Relaxed surfaces of Zr2Cu2Zn15 (R-3m)

Miller indices refer to the conventional cell with roughly a = 8.7 Å, c = 12.9 Å. A slab's termination, or an adsorbate's site, needn't be the most stable one. Unless it was free, the lattice is the bulk crystal's, which may come from another functional.

A (0001) slab (6 Cu, 45 Zn and 6 Zr atoms), relaxed in r2SCAN with the first 19 atoms held:
57
Lattice="8.6321 0 0 -4.3161 7.4756 0 0 0 26.4481" pbc="T T F"
Zr 0 0 11.743
Zn 3.044 0.289 11.754
Zn 5.588 0.289 11.754
Zn 1.772 2.492 11.754
Zn 6.86 2.492 11.754
Zn 3.044 4.695 11.754
Zn 5.588 4.695 11.754
Zr 0 4.984 11.764
Cu 4.316 2.492 13.046
Zn 0 2.551 13.668
Zn -2.107 6.2 13.668
Zn 2.107 6.2 13.668
Zn 2.158 1.246 13.875
Zn 6.474 1.246 13.875
Zn 4.316 4.984 13.875
Zn -2.107 3.767 14.083
Zn 2.107 3.767 14.083
Zn 0 7.416 14.083
Cu 0 0 14.705
Zn -1.341 2.56 7.335
Zn 1.341 2.56 7.335
Zn -2.769 5.035 7.335
Zn 2.769 5.035 7.335
Zn -1.429 7.357 7.335
Zn 1.429 7.357 7.335
Zr 4.316 2.492 7.753
Zr 0 0 7.875
Cu 0 4.984 8.878
Zn 2.114 1.221 9.529
Zn 6.518 1.221 9.529
Zn -2.137 3.75 9.524
Zn 2.137 3.75 9.524
Zn 4.316 5.034 9.529
Zn 0 7.451 9.524
Zn 0 2.467 9.804
Zn -2.179 6.242 9.804
Zn 2.179 6.242 9.804
Cu 4.316 2.492 10.515
Zr 0 4.984 15.717
Zn -1.248 2.223 16.029
Zn 1.248 2.223 16.029
Zr 4.316 2.492 15.997
Zn -3.015 5.284 16.029
Zn 3.015 5.284 16.029
Zn -1.767 7.445 16.029
Zn 1.767 7.445 16.029
Cu 0 0 17.382
Zn -2.113 3.764 17.952
Zn 2.113 3.764 17.952
Zn 0 7.423 17.952
Zn 2.229 1.287 18.246
Zn 6.403 1.287 18.246
Zn 4.316 4.902 18.246
Zn 0 2.478 18.412
Zn -2.17 6.237 18.412
Zn 2.17 6.237 18.412
Cu 0 4.984 18.551

A (0001) slab (6 Cu, 45 Zn and 6 Zr atoms), relaxed in r2SCAN with the first 23 atoms held:
57
Lattice="8.6321 0 0 -4.3161 7.4756 0 0 0 27.1087" pbc="T T F"
Cu 4.316 2.492 11.122
Zn 0 2.551 11.743
Zn -2.107 6.2 11.743
Zn 2.107 6.2 11.743
Zn 2.158 1.246 11.951
Zn 6.474 1.246 11.951
Zn 4.316 4.984 11.951
Zn -2.107 3.767 12.159
Zn 2.107 3.767 12.159
Zn 0 7.416 12.159
Cu 0 0 12.78
Zn 2.544 0 14.073
Zn 6.088 0 14.073
Zn -1.272 2.203 14.073
Zn 1.272 2.203 14.073
Zr 4.316 2.492 14.083
Zr 0 4.984 14.063
Zn -3.044 5.272 14.073
Zn 3.044 5.272 14.073
Cu 0 0 15.365
Zn 4.316 0.059 15.987
Zn 2.209 3.708 15.987
Zn 6.423 3.708 15.987
Zn 2.111 1.219 7.494
Zn 6.522 1.219 7.494
Zn -2.144 3.746 7.467
Zn 2.144 3.746 7.467
Zn 4.316 5.039 7.494
Zn 0 7.46 7.467
Zn 0 2.519 7.876
Zn -2.135 6.216 7.876
Zn 2.135 6.216 7.876
Cu 4.316 2.492 8.533
Zn 3.06 0.273 9.785
Zn 5.572 0.273 9.785
Zn 1.766 2.514 9.785
Zn 6.866 2.514 9.785
Zn 3.022 4.689 9.785
Zn 5.61 4.689 9.785
Zr 0 0 9.942
Zr 0 4.984 10.019
Zn 0 2.504 16.278
Zn -2.147 6.224 16.278
Zn 2.147 6.224 16.278
Zn 2.184 1.261 16.416
Zn 6.448 1.261 16.416
Zn 4.316 4.954 16.416
Cu 0 4.984 16.788
Zr 4.316 2.492 17.943
Zr 0 0 18.093
Zn -1.341 2.726 18.542
Zn 1.341 2.726 18.542
Zn -2.626 4.952 18.542
Zn 2.626 4.952 18.542
Zn -1.285 7.274 18.542
Zn 1.285 7.274 18.542
Cu 0 4.984 19.138

A (10-11) slab (8 Cu, 60 Zn and 8 Zr atoms), relaxed in r2SCAN:
76
Lattice="8.6321 0 0 0 9.8419 0 0 0 27.8926" pbc="T T F"
Zn 4.316 5.265 7.766
Zn 2.042 4.81 8.337
Zn 6.59 4.81 8.337
Zn 1.816 9.677 8.407
Zn 6.816 9.677 8.407
Zn 2.958 7.281 8.454
Zn 5.674 7.281 8.454
Zn 1.284 2.28 8.674
Zn 7.348 2.28 8.674
Zr 4.316 2.538 8.859
Zr 0 7.28 8.956
Zn 4.316 9.458 9.242
Zn 0 4.443 9.696
Cu 0 0.012 10.182
Cu 4.316 4.908 10.372
Zn 2.549 1.137 10.675
Zn 6.083 1.137 10.675
Zn 2.146 3.606 10.708
Zn 6.486 3.606 10.708
Zn 1.913 6.078 10.717
Zn 6.719 6.078 10.717
Zn 2.292 8.505 10.679
Zn 6.34 8.505 10.679
Cu 0 2.281 11.317
Cu 4.316 7.173 11.431
Zn 4.316 2.713 11.81
Zn 0 7.679 11.786
Zn 1.287 0.024 12.567
Zn 7.345 0.024 12.567
Zn 3.02 4.906 12.696
Zn 5.612 4.906 12.696
Zr 0 4.819 12.844
Zr 4.316 9.733 12.925
Zn 2.2 2.482 12.999
Zn 6.432 2.482 12.999
Zn 2.151 7.465 13.014
Zn 6.481 7.465 13.014
Zn 0 1.72 13.885
Zn 4.316 6.607 14.007
Zn 2.165 0.862 14.879
Zn 6.467 0.862 14.879
Zn 2.116 5.845 14.893
Zn 6.516 5.845 14.893
Zr 4.316 3.508 15.049
Zr 0 8.436 14.967
Zn 1.296 3.421 15.196
Zn 7.337 3.421 15.196
Zn 3.029 8.303 15.326
Zn 5.603 8.303 15.326
Zn 4.316 0.649 16.107
Zn 0 5.614 16.083
Cu 0 1.154 16.461
Cu 4.316 6.046 16.576
Zn 2.403 2.249 17.176
Zn 6.23 2.249 17.176
Zn 2.17 4.722 17.185
Zn 6.462 4.722 17.185
Zn 1.767 7.19 17.218
Zn 6.866 7.19 17.218
Zn 2.024 9.664 17.214
Zn 6.608 9.664 17.214
Cu 0 3.419 17.521
Cu 4.316 8.315 17.71
Zn 4.316 3.884 18.197
Zn 0 8.711 18.651
Zr 4.316 1.047 18.937
Zr 0 5.789 19.034
Zn 3.032 6.047 19.219
Zn 5.6 6.047 19.219
Zn 1.358 1.046 19.438
Zn 7.274 1.046 19.438
Zn 2.5 8.492 19.486
Zn 6.132 8.492 19.486
Zn 2.274 3.517 19.556
Zn 6.359 3.517 19.556
Zn 0 3.062 20.127

A (11-20) slab (6 Cu, 45 Zn and 6 Zr atoms), relaxed in r2SCAN:
57
Lattice="6.5455 0 0 1.7072 9.6927 0 0 0 28.0509" pbc="T T F"
Zn 2.215 9.538 7.808
Zn 0.88 2.356 8.117
Zn 3.922 7.807 8.141
Zn 1.42 7.179 8.19
Zn 5.145 1.386 8.534
Zn 3.495 5.423 8.614
Zn 1.125 4.782 8.652
Zn 5.426 3.839 8.989
Zn 5.046 9.638 9.463
Zr 5.729 6.553 9.946
Cu 7.413 8.834 9.918
Cu 1.038 0.803 10.028
Zr 2.916 2.968 9.984
Zn 3.513 8.164 10.848
Zn 4.983 1.34 11.052
Zn 0.999 4.767 11.3
Zn 3.439 5.71 11.591
Zn 5.081 3.847 11.742
Zn 1.459 7.182 11.777
Zn 0.526 2.394 11.859
Zn 2.627 0.836 11.996
Zn 5.873 8.659 11.976
Zn 1.852 9.605 12.324
Zn 2.602 3.441 12.791
Zn 5.945 6.135 12.786
Zn 1.354 1.387 14.025
Zr 4.73 1.586 14.025
Cu 6.647 3.822 14.025
Zn 4.224 4.858 14.025
Cu 1.84 5.769 14.025
Zr 3.779 7.977 14.025
Zn 7.185 8.146 14.025
Zn 2.602 3.441 15.26
Zn 5.945 6.135 15.265
Zn 1.852 9.605 15.727
Zn 2.627 0.836 16.055
Zn 5.873 8.659 16.075
Zn 0.526 2.394 16.192
Zn 5.081 3.847 16.309
Zn 1.459 7.182 16.274
Zn 3.439 5.71 16.46
Zn 0.999 4.767 16.751
Zn 4.983 1.34 16.999
Zn 3.513 8.164 17.203
Cu 1.038 0.803 18.022
Zr 2.916 2.968 18.067
Zr 5.729 6.553 18.105
Cu 7.413 8.834 18.133
Zn 5.046 9.638 18.588
Zn 5.426 3.839 19.062
Zn 1.125 4.782 19.399
Zn 3.495 5.423 19.437
Zn 5.145 1.386 19.517
Zn 0.88 2.356 19.934
Zn 1.42 7.179 19.861
Zn 3.922 7.807 19.91
Zn 2.215 9.538 20.243

A (10-14) slab (8 Cu, 60 Zn and 8 Zr atoms), relaxed in r2SCAN:
76
Lattice="8.6321 0 0 0 10.8332 0 0 0 26.7129" pbc="T T F"
Zn 8.578 4.787 7.943
Cu 8.571 7.385 8.041
Zn 1.25 9.542 7.997
Zn 7.274 9.543 7.996
Zn 8.579 2.319 8.292
Zr 4.262 10.171 8.296
Zn 2.91 7.711 8.635
Zn 5.613 7.71 8.634
Zn 4.264 2.431 8.723
Zn 2.147 3.758 8.689
Zn 6.38 3.757 8.69
Zn 2.13 1.173 8.919
Zn 6.397 1.17 8.913
Zn 1.375 5.978 9.607
Zn 7.149 5.978 9.609
Zn 8.579 0.268 9.95
Zr 4.263 5.511 10.142
Cu 8.579 8.445 10.253
Zn 2.134 9.849 10.346
Zn 6.393 9.849 10.346
Cu 4.264 0.533 10.747
Zn 4.264 8.588 10.805
Zn 3.005 2.931 10.976
Zn 5.523 2.931 10.976
Zr 8.58 3.305 11.074
Zn 2.14 7.629 11.53
Zn 6.389 7.631 11.532
Zn 1.662 0.991 11.822
Zn 6.865 0.99 11.822
Zn 8.58 6.387 11.75
Zn 2.108 5.2 12.102
Zn 6.418 5.201 12.103
Zn 2.975 9.836 12.751
Zn 5.551 9.836 12.751
Zr 8.58 9.561 12.884
Zn 4.264 4.298 12.961
Cu 4.264 1.508 13.062
Zn 2.106 3.003 13.322
Zn 6.422 3.003 13.322
Cu 8.579 4.499 13.582
Zn 8.58 1.708 13.683
Zr 4.263 7.278 13.76
Zn 1.236 7.004 13.893
Zn 7.292 7.003 13.893
Zn 2.103 0.807 14.542
Zn 6.425 0.806 14.541
Zn 2.549 5.016 14.822
Zn 5.978 5.016 14.822
Zn 4.264 10.453 14.894
Zn 2.072 9.21 15.114
Zn 6.455 9.209 15.112
Zr 4.263 2.702 15.57
Zn 1.206 3.076 15.668
Zn 7.321 3.075 15.668
Zn 8.579 8.252 15.84
Cu 8.579 5.473 15.897
Zn 2.077 6.991 16.298
Zn 6.451 6.991 16.298
Cu 4.264 8.395 16.391
Zr 8.581 0.495 16.502
Zn 4.264 5.738 16.694
Zn 2.836 0.028 17.037
Zn 5.695 0.029 17.035
Zn 2.082 4.834 17.725
Zn 6.447 4.836 17.731
Zn 8.58 3.575 17.921
Zn 2.064 2.249 17.956
Zn 6.463 2.25 17.954
Zn 1.301 9.128 18.009
Zn 7.23 9.129 18.01
Zr 8.581 6.669 18.349
Zn 4.264 3.688 18.353
Zn 2.962 7.297 18.647
Zn 5.569 7.296 18.648
Cu 4.272 9.455 18.604
Zn 4.266 1.219 18.701
